Relaxed surfaces of Ti8O15 (P-1)

Miller indices refer to the conventional cell with roughly a = 5.5 Å, b = 7.1 Å, c = 13.4 Å, alpha = 100.6°, beta = 96.5°, gamma = 108.5°. A slab's termination, or an adsorbate's site, needn't be the most stable one. Unless it was free, the lattice is the bulk crystal's, which may come from another functional.

A (103) slab with C added as an adsorbate (1 C, 90 O and 48 Ti atoms, net moment 0.4 μB), relaxed in RPBE with the first 90 atoms held:
139
Lattice="7.2328 0 0 3.0036 22.5286 0 0 0 24.3192" pbc="T T F"
O 3.256 19.714 6.171
O 9.257 22.515 6.208
O 5.077 2.709 6.432
O 3.916 5.434 6.642
O 3.49 15.33 6.642
O 2.779 8.195 6.831
O 1.705 10.991 6.999
O 8.205 13.83 7.008
O 6.81 16.429 6.98
O 9.163 17.532 7.119
O 7.929 20.175 7.232
Ti 9.91 21.105 7.205
Ti 8.962 15.574 7.272
O 5.649 19.141 7.274
Ti 5.678 1.241 7.394
O 4.506 21.917 7.372
O 3.794 0.391 7.466
Ti 5.12 15.625 7.532
Ti 7.388 18.272 7.51
Ti 3.71 18.541 7.533
O 0.3 2.11 7.604
O 2.599 3.126 7.634
Ti 4.482 3.93 7.619
Ti 6.279 21.03 7.704
O 6.329 4.839 7.847
O 1.402 5.856 7.765
Ti 3.273 6.634 7.796
O 7.444 8.589 7.836
Ti 2.054 1.239 7.88
Ti 2.007 9.37 7.925
Ti 8.243 12.314 8.008
Ti 0.86 3.954 8.085
O 5.132 7.564 8.103
O 6.398 11.293 8.109
Ti 6.918 6.656 8.272
Ti 5.735 9.344 8.449
O 5.39 14.031 8.4
O 3.939 10.29 8.542
Ti 4.717 12.218 8.503
O 4.491 16.938 8.578
O 3.193 19.687 8.724
O 9.276 22.316 8.817
O 2.787 12.808 8.92
O 5.035 2.533 9.043
O 8.894 15.542 9.126
O 3.742 5.29 9.273
O 7.487 18.204 9.346
O 2.493 8.006 9.448
O 6.304 20.904 9.535
O 2.071 1.117 9.71
O 8.611 10.706 9.679
O 0.922 3.892 9.933
O 7.036 6.618 10.118
O 7.53 13.125 10.072
O 6.13 9.435 10.256
Ti 3.172 11.256 10.269
O 5.113 12.108 10.391
Ti 2.21 14.109 10.428
Ti 6.976 11.262 10.604
O 3.976 14.816 10.644
O 6.347 15.94 10.563
Ti 8.191 16.792 10.614
Ti 9.313 22.174 10.64
Ti 5.812 14.114 10.737
O 2.739 17.603 10.789
O 5.094 18.674 10.848
Ti 6.937 19.468 10.828
Ti 5.078 2.344 10.87
O 8.741 20.3 10.894
O 3.879 21.374 10.926
O 4.522 0.471 10.973
O 6.877 1.543 11.031
Ti 4.538 16.801 10.95
Ti 5.683 22.206 10.992
Ti 3.804 5.031 11.083
Ti 1.425 2.353 11.206
O 5.641 4.329 11.176
Ti 2.64 7.883 11.216
Ti 3.307 19.5 11.18
O 3.27 3.205 11.257
Ti 7.407 5.036 11.392
O 4.503 7.038 11.429
Ti 6.444 7.889 11.551
O 3.486 9.71 11.564
O 2.086 6.02 11.748
O 2.581 12.527 11.702
O 8.695 15.253 11.887
O 8.238 8.44 12.141
O 7.546 18.029 12.11
O 6.316 20.77 12.286
O 2.1 0.92 12.383
O 7.126 11.142 12.364
O 5.872 13.837 12.534
O 0.766 3.639 12.585
O 4.569 16.578 12.76
O 6.835 6.343 12.873
O 3.32 19.309 12.988
O 9.333 21.908 13.061
Ti 4.88 6.931 13.332
O 5.683 8.877 13.255
O 5.07 2.23 13.367
Ti 3.89 9.8 13.365
O 4.291 5.175 13.477
Ti 2.685 12.486 13.547
O 3.223 7.884 13.712
O 4.469 11.587 13.707
Ti 8.736 15.2 13.735
Ti 1.386 6.842 13.787
Ti 7.608 9.765 13.902
Ti 7.54 17.92 13.945
O 2.171 10.563 13.977
Ti 6.335 12.507 14.024
O 8.202 13.277 14.047
O 3.257 14.289 13.963
Ti 6.33 20.683 14.126
Ti 5.765 0.579 14.212
Ti 5.122 15.222 14.206
O 6.987 15.986 14.174
O 9.266 16.998 14.2
Ti 1.968 0.821 14.341
Ti 3.953 17.935 14.436
O 5.777 18.68 14.354
O 0.251 1.572 14.453
Ti 0.809 3.557 14.547
Ti 4.772 3.649 14.486
O 8.045 19.703 14.455
O 6.868 22.451 14.522
Ti 9.941 20.6 14.613
O 4.598 21.344 14.591
O 1.539 5.348 14.728
O 7.9 8.166 14.818
O 6.823 10.946 14.985
C 2.518 2.566 15.225
O 5.678 13.697 15.172
O 6.332 3.963 15.306
O 4.495 16.407 15.385
O 3.284 19.112 15.609
O 9.302 21.947 15.615
O 3.601 3.022 15.84

A (103) slab (90 O and 48 Ti atoms), relaxed in RPBE with the first 90 atoms held:
138
Lattice="7.2328 0 0 3.0036 22.5286 0 0 0 24.3192" pbc="T T F"
O 3.256 19.714 6.171
O 9.257 22.515 6.208
O 5.077 2.709 6.432
O 3.916 5.434 6.642
O 3.49 15.33 6.642
O 2.779 8.195 6.831
O 1.705 10.991 6.999
O 8.205 13.83 7.008
O 6.81 16.429 6.98
O 9.163 17.532 7.119
O 7.929 20.175 7.232
Ti 9.91 21.105 7.205
Ti 8.962 15.574 7.272
O 5.649 19.141 7.274
Ti 5.678 1.241 7.394
O 4.506 21.917 7.372
O 3.794 0.391 7.466
Ti 5.12 15.625 7.532
Ti 7.388 18.272 7.51
Ti 3.71 18.541 7.533
O 0.3 2.11 7.604
O 2.599 3.126 7.634
Ti 4.482 3.93 7.619
Ti 6.279 21.03 7.704
O 6.329 4.839 7.847
O 1.402 5.856 7.765
Ti 3.273 6.634 7.796
O 7.444 8.589 7.836
Ti 2.054 1.239 7.88
Ti 2.007 9.37 7.925
Ti 8.243 12.314 8.008
Ti 0.86 3.954 8.085
O 5.132 7.564 8.103
O 6.398 11.293 8.109
Ti 6.918 6.656 8.272
Ti 5.735 9.344 8.449
O 5.39 14.031 8.4
O 3.939 10.29 8.542
Ti 4.717 12.218 8.503
O 4.491 16.938 8.578
O 3.193 19.687 8.724
O 9.276 22.316 8.817
O 2.787 12.808 8.92
O 5.035 2.533 9.043
O 8.894 15.542 9.126
O 3.742 5.29 9.273
O 7.487 18.204 9.346
O 2.493 8.006 9.448
O 6.304 20.904 9.535
O 2.071 1.117 9.71
O 8.611 10.706 9.679
O 0.922 3.892 9.933
O 7.036 6.618 10.118
O 7.53 13.125 10.072
O 6.13 9.435 10.256
Ti 3.172 11.256 10.269
O 5.113 12.108 10.391
Ti 2.21 14.109 10.428
Ti 6.976 11.262 10.604
O 3.976 14.816 10.644
O 6.347 15.94 10.563
Ti 8.191 16.792 10.614
Ti 9.313 22.174 10.64
Ti 5.812 14.114 10.737
O 2.739 17.603 10.789
O 5.094 18.674 10.848
Ti 6.937 19.468 10.828
Ti 5.078 2.344 10.87
O 8.741 20.3 10.894
O 3.879 21.374 10.926
O 4.522 0.471 10.973
O 6.877 1.543 11.031
Ti 4.538 16.801 10.95
Ti 5.683 22.206 10.992
Ti 3.804 5.031 11.083
Ti 1.425 2.353 11.206
O 5.641 4.329 11.176
Ti 2.64 7.883 11.216
Ti 3.307 19.5 11.18
O 3.27 3.205 11.257
Ti 7.407 5.036 11.392
O 4.503 7.038 11.429
Ti 6.444 7.889 11.551
O 3.486 9.71 11.564
O 2.086 6.02 11.748
O 2.581 12.527 11.702
O 8.695 15.253 11.887
O 8.238 8.44 12.141
O 7.546 18.029 12.11
O 6.316 20.77 12.286
O 7.123 11.138 12.372
O 2.13 0.942 12.475
O 5.875 13.855 12.547
O 0.723 3.603 12.695
O 4.581 16.612 12.777
O 6.829 6.337 12.9
O 3.345 19.358 13.003
O 9.431 21.988 13.096
O 5.131 2.209 13.24
Ti 4.899 6.925 13.317
O 5.677 8.854 13.28
O 4.225 5.113 13.417
Ti 3.881 9.801 13.372
Ti 2.7 12.489 13.548
O 3.219 7.851 13.711
O 4.485 11.58 13.717
Ti 8.759 15.189 13.735
Ti 1.375 6.831 13.812
Ti 7.609 9.775 13.895
Ti 7.562 17.904 13.941
O 2.173 10.555 13.983
Ti 6.345 12.51 14.024
O 3.289 14.306 13.974
O 8.214 13.289 14.056
Ti 6.342 20.643 14.116
Ti 5.138 15.215 14.201
O 7.017 16.019 14.187
O 9.317 17.036 14.217
Ti 5.909 0.604 14.287
Ti 2.232 0.874 14.31
Ti 4.497 3.52 14.283
Ti 3.937 17.903 14.426
O 5.823 18.755 14.352
O 8.115 19.756 14.449
O 3.972 0.005 14.544
Ti 0.651 3.573 14.547
Ti 9.942 20.568 14.616
O 4.695 21.501 14.59
O 0.458 1.617 14.707
O 2.817 2.716 14.839
O 1.416 5.316 14.813
O 7.912 8.154 14.82
O 6.839 10.95 14.99
O 6.128 3.823 15.175
O 5.701 13.711 15.178
O 4.542 16.437 15.388
O 3.365 19.159 15.612
O 9.367 21.962 15.649
